Relaxed structures from a DFT study of these cases:
- dichlorobis(cyclopentadienyl)hafnium adsorbed on methylated amorphous SiO2 (a model of SiOCH), with 2.8 Si-CH3 and 1.4 OH per nm²
- the reaction O-H* + HfCp2Cl2 → O-Hf(C5H5)2Cl* + HCl (HfCp2Cl2 = dichlorobis(cyclopentadienyl)hafnium) on methylated amorphous SiO2 (a model of SiOCH), with 2.8 Si-CH3 and 1.4 OH per nm²
- the reaction O-H* + HfCp2Cl2 → O-Hf(C5H5)Cl2* + CpH (HfCp2Cl2 = dichlorobis(cyclopentadienyl)hafnium) on methylated amorphous SiO2 (a model of SiOCH), with 2.8 Si-CH3 and 1.4 OH per nm²

They can include metastable forms and reference structures, such as a clean host or a free molecule. Learned potentials proposed many of the starting structures, and made any amorphous part.

A slab (C14ClH29HfO56Si29), relaxed in r2SCAN+rVV10 with the first 34 atoms held:
130
Lattice="12.0481 0 0 -0.1842 12.0409 0 0 0 32.5" pbc="T T F"
H 6.495 8.504 6
H 1.397 2.37 6.221
H 5.891 4.253 6.189
H 11.44 11.547 6.236
O 0.269 11.59 6.618
O 0.771 2.226 6.933
O 8.161 3.645 7.092
H 10.634 4.226 7.212
Si 6.606 3.958 7.436
Si 6.571 8.685 7.449
Si 0.771 0.764 7.654
O 7.192 10.182 7.744
H 2.94 4.14 7.884
Si 9.444 3.98 8.027
O 5.941 2.668 8.148
O 7.549 7.546 8.092
O 5.076 8.57 8.086
O 2.237 0.405 8.21
O 6.488 5.182 8.481
O 9.145 0.083 8.704
O 11.695 0.874 8.784
O 9.067 5.368 8.81
O 3.884 10.753 8.875
O 9.703 2.679 8.951
Si 7.654 6.183 8.968
Si 7.948 10.878 9.001
Si 3.326 0.06 9.347
Si 10.2 1.178 9.301
Si 4.285 9.267 9.312
O 8.806 9.659 9.647
O 2.968 8.441 9.835
O 6.863 11.426 10.101
O 5.329 9.28 10.562
O 2.308 11.819 10.685
Si 3.02 4.3 9.331
O 3.017 5.895 9.464
O 4.47 1.164 9.662
Si 5.367 2.513 9.669
O 4.388 3.747 9.99
O 1.809 3.605 10.157
O 7.306 6.46 10.516
Si 2.849 7.023 10.578
O 6.533 2.612 10.811
O 10.324 1.091 10.904
Si 9.2 9.479 11.214
O 1.403 6.79 11.28
O 11.726 3.266 11.526
O 10.674 10.037 11.486
O 4.133 7.03 11.583
Si 1.295 3.323 11.668
O 9.019 7.964 11.719
Si 7.093 11.466 11.714
O 9.032 3.165 11.842
Si 10.459 2.348 11.917
Si 4.97 8.398 11.916
Si 7.582 2.411 12.034
Si 7.676 7.085 11.952
Si 1.998 0.299 12.128
O 7.936 0.843 12.082
O 8.166 10.341 12.095
O 1.965 1.935 12.22
O 0.304 11.853 12.337
O 6.408 7.956 12.517
O 1.671 4.583 12.652
Si 1.144 6.135 12.748
O 5.857 11.259 12.734
Si 11.404 10.639 12.796
O 3.974 9.246 12.862
O 8.003 5.951 13.033
O 11.68 6.138 13.346
O 0.246 9.397 13.319
O 2.73 11.618 13.257
O 10.735 1.869 13.419
O 7.085 2.768 13.536
O 1.907 7.196 13.731
H 9.244 3.869 13.855
Si 3.356 10.28 13.948
O 10.349 11.292 13.854
Si 1.114 8.502 14.354
Si 5.973 11.235 14.398
Si 10.345 0.746 14.524
Si 8.477 5.793 14.585
O 9.131 4.295 14.714
H 7.119 9.117 14.657
H 8.293 10.42 14.746
O 6.256 0.713 14.911
O 8.811 1.103 14.933
Si 7.368 1.888 14.918
Si 11.279 6.503 14.922
O 9.691 6.83 14.941
O 2.266 9.505 14.879
O 4.534 10.713 14.94
C 7.288 10.125 15.036
H 2.087 1.007 15.268
H 6.202 5.515 15.446
O 0.049 7.856 15.383
H 6.787 7.168 15.645
H 11.553 4.161 15.658
C 7.07 6.116 15.718
O 11.334 0.863 15.763
C 11.815 5.145 16.047
H 7.23 10.096 16.127
H 0.851 5.208 16.173
C 2.136 1.031 16.345
H 6.03 3.278 16.375
C 7.021 2.827 16.456
H 7.74 3.601 16.696
H 1.733 3.175 16.802
H 7.322 5.916 16.76
H 2.3 10.946 16.876
H 11.359 5.264 17.033
H 9.867 2.917 17.091
C 1.929 2.174 17.156
C 2.159 11.968 17.188
H 6.981 2.116 17.284
Hf 12.02 0.705 17.606
H 8.882 0.514 17.766
Cl 11.532 10.37 17.83
C 10.147 2.337 17.958
C 9.629 1.07 18.312
C 2.288 0.384 18.532
C 2.059 1.774 18.509
C 11.163 2.667 18.878
H 11.758 3.568 18.868
H 1.976 2.419 19.37
H 2.21 11.808 19.412
C 10.309 0.629 19.471
C 11.264 1.605 19.819
H 9.976 11.725 19.966
H 11.945 1.557 20.655

A slab (C9Cl2H24HfO56Si29), relaxed in r2SCAN+rVV10 with the first 34 atoms held:
121
Lattice="12.0481 0 0 -0.1842 12.0409 0 0 0 32.5" pbc="T T F"
H 6.495 8.504 6
H 1.397 2.37 6.221
H 5.891 4.253 6.189
H 11.44 11.547 6.236
O 0.269 11.591 6.618
O 0.771 2.226 6.933
O 8.161 3.645 7.092
H 10.633 4.226 7.212
Si 6.606 3.958 7.436
Si 6.571 8.685 7.449
Si 0.771 0.764 7.654
O 7.192 10.182 7.744
H 2.94 4.14 7.884
Si 9.444 3.98 8.027
O 5.941 2.668 8.148
O 7.549 7.546 8.092
O 5.076 8.57 8.086
O 2.237 0.405 8.21
O 6.488 5.182 8.481
O 9.145 0.083 8.704
O 11.695 0.874 8.784
O 9.067 5.368 8.81
O 3.884 10.753 8.875
O 9.703 2.679 8.951
Si 7.654 6.183 8.968
Si 7.948 10.878 9.001
Si 3.326 0.06 9.347
Si 10.2 1.178 9.301
Si 4.285 9.267 9.312
O 8.806 9.659 9.647
O 2.968 8.441 9.835
O 6.863 11.426 10.101
O 5.329 9.28 10.562
O 2.308 11.819 10.685
Si 3.018 4.3 9.331
O 3.014 5.894 9.469
O 4.472 1.164 9.66
Si 5.366 2.513 9.67
O 4.387 3.747 9.989
O 1.805 3.602 10.152
O 7.304 6.461 10.516
Si 2.849 7.025 10.581
O 6.533 2.617 10.814
O 10.324 1.089 10.903
Si 9.206 9.476 11.209
O 1.405 6.795 11.288
O 11.726 3.268 11.533
O 10.688 10.018 11.464
O 4.135 7.033 11.584
Si 1.298 3.32 11.667
O 9.02 7.963 11.718
Si 7.097 11.465 11.714
Si 10.463 2.345 11.915
O 9.035 3.162 11.854
Si 4.968 8.402 11.92
Si 7.581 2.41 12.037
Si 7.674 7.087 11.951
Si 2.005 0.296 12.134
O 7.939 0.844 12.076
O 8.181 10.348 12.092
O 1.962 1.931 12.212
O 0.312 11.837 12.335
O 6.409 7.961 12.518
O 1.677 4.581 12.645
O 5.867 11.261 12.74
Si 1.151 6.13 12.752
Si 11.426 10.609 12.773
O 3.978 9.251 12.869
O 8.006 5.955 13.032
O 11.686 6.136 13.349
O 0.259 9.367 13.303
O 2.737 11.618 13.259
O 10.746 1.84 13.41
O 7.09 2.76 13.544
O 1.918 7.181 13.742
H 9.234 3.876 13.796
O 10.357 11.249 13.833
Si 3.355 10.284 13.959
Si 1.128 8.49 14.357
Si 5.97 11.236 14.406
Si 10.323 0.7 14.475
Si 8.492 5.78 14.578
O 9.159 4.285 14.668
H 7.08 9.108 14.697
H 8.286 10.385 14.727
O 6.248 0.716 14.925
O 8.803 1.047 14.897
Si 7.38 1.869 14.917
Si 11.293 6.493 14.927
O 2.266 9.503 14.88
O 4.537 10.712 14.947
O 9.701 6.816 14.954
C 7.281 10.122 15.046
O 0.051 7.857 15.386
H 6.246 5.403 15.472
H 6.726 7.093 15.593
H 11.487 4.163 15.687
C 7.077 6.066 15.713
O 11.296 0.8 15.75
C 11.827 5.133 16.048
H 0.869 5.118 16.124
H 7.241 10.122 16.139
C 7.162 2.783 16.493
H 6.164 3.221 16.545
H 7.9 3.559 16.663
Cl 2.26 1.831 16.848
H 7.346 5.929 16.761
H 11.427 5.298 17.052
H 7.231 2.048 17.299
Hf 0.218 0.814 17.404
H 10.075 3.014 17.456
Cl 0.532 10.593 17.759
C 10.58 2.438 18.217
H 9.309 0.614 18.369
C 10.179 1.166 18.693
H 0.327 3.673 18.683
C 11.793 2.781 18.857
C 11.141 0.729 19.636
C 0.092 1.722 19.733
H 10.947 11.825 20.157
H 0.981 1.674 20.344

A slab (C9Cl2H24HfO56Si29), relaxed in r2SCAN+rVV10 with the first 34 atoms held:
121
Lattice="12.0481 0 0 -0.1842 12.0409 0 0 0 32.5" pbc="T T F"
H 6.495 8.504 6
H 1.397 2.37 6.221
H 5.891 4.253 6.189
H 11.44 11.547 6.236
O 0.269 11.59 6.618
O 0.771 2.226 6.933
O 8.161 3.645 7.092
H 10.634 4.226 7.212
Si 6.606 3.958 7.436
Si 6.571 8.685 7.449
Si 0.771 0.764 7.654
O 7.192 10.182 7.744
H 2.94 4.14 7.884
Si 9.444 3.98 8.027
O 5.941 2.668 8.148
O 7.549 7.546 8.092
O 5.076 8.57 8.086
O 2.237 0.405 8.21
O 6.488 5.182 8.481
O 9.145 0.083 8.704
O 11.695 0.874 8.784
O 9.067 5.368 8.81
O 3.884 10.753 8.875
O 9.703 2.679 8.951
Si 7.654 6.183 8.968
Si 7.948 10.878 9.001
Si 3.326 0.06 9.347
Si 10.2 1.178 9.301
Si 4.285 9.267 9.312
O 8.806 9.659 9.647
O 2.968 8.441 9.835
O 6.863 11.426 10.101
O 5.329 9.28 10.562
O 2.308 11.819 10.685
Si 3.015 4.297 9.33
O 3.018 5.892 9.465
O 4.474 1.162 9.662
Si 5.367 2.514 9.67
O 4.382 3.743 9.991
O 1.799 3.602 10.149
O 7.309 6.464 10.517
Si 2.853 7.022 10.577
O 6.535 2.628 10.812
O 10.324 1.085 10.903
Si 9.202 9.481 11.212
O 1.41 6.791 11.283
O 11.728 3.256 11.546
O 10.682 10.03 11.474
O 4.137 7.031 11.582
Si 1.3 3.315 11.667
O 9.021 7.969 11.721
Si 7.092 11.466 11.715
Si 10.466 2.33 11.928
O 9.04 3.154 11.87
Si 4.97 8.4 11.917
Si 7.578 2.411 12.038
Si 7.675 7.092 11.954
Si 2.007 0.298 12.132
O 7.933 0.846 12.061
O 8.179 10.353 12.097
O 1.971 1.93 12.21
O 0.314 11.839 12.332
O 6.41 7.967 12.517
O 1.686 4.575 12.641
Si 1.158 6.12 12.745
O 5.864 11.265 12.747
Si 11.439 10.606 12.776
O 3.975 9.246 12.868
O 8 5.967 13.04
O 11.696 6.14 13.34
O 0.287 9.357 13.272
O 2.736 11.614 13.257
O 10.755 1.807 13.416
O 7.078 2.755 13.543
H 9.207 3.89 13.736
O 1.936 7.168 13.734
O 10.408 11.225 13.885
Si 3.356 10.282 13.952
Si 1.14 8.474 14.331
Si 5.96 11.248 14.413
Si 10.312 0.686 14.493
O 9.175 4.278 14.62
Si 8.506 5.771 14.579
H 7.04 9.11 14.724
H 8.269 10.368 14.715
O 8.766 0.984 14.83
O 6.218 0.728 14.934
Si 7.377 1.858 14.912
Si 11.307 6.477 14.925
O 2.264 9.497 14.877
O 9.717 6.807 14.958
O 4.528 10.709 14.952
C 7.266 10.125 15.055
H 6.233 5.479 15.447
O 0.06 7.861 15.369
H 11.44 4.166 15.728
C 7.115 6.049 15.743
H 6.848 7.108 15.739
O 11.199 0.853 15.823
H 0.904 5.047 16.017
C 11.861 5.124 16.032
H 7.243 10.142 16.147
Cl 2.339 1.619 16.534
C 7.261 2.761 16.501
H 6.368 3.384 16.544
H 11.384 9.966 16.631
H 8.138 3.37 16.708
H 7.378 5.779 16.766
H 11.563 5.312 17.065
H 1.938 10.391 17.126
H 7.168 2.005 17.285
Hf 0.28 0.871 17.379
C 11.793 10.464 17.498
C 1.117 10.682 17.763
C 11.048 11.036 18.557
H 9.97 11.059 18.636
Cl 11.457 2.635 18.671
C 1.219 11.377 18.995
C -0.086 11.589 19.489
H 2.137 11.714 19.453
H 11.886 0.075 20.393
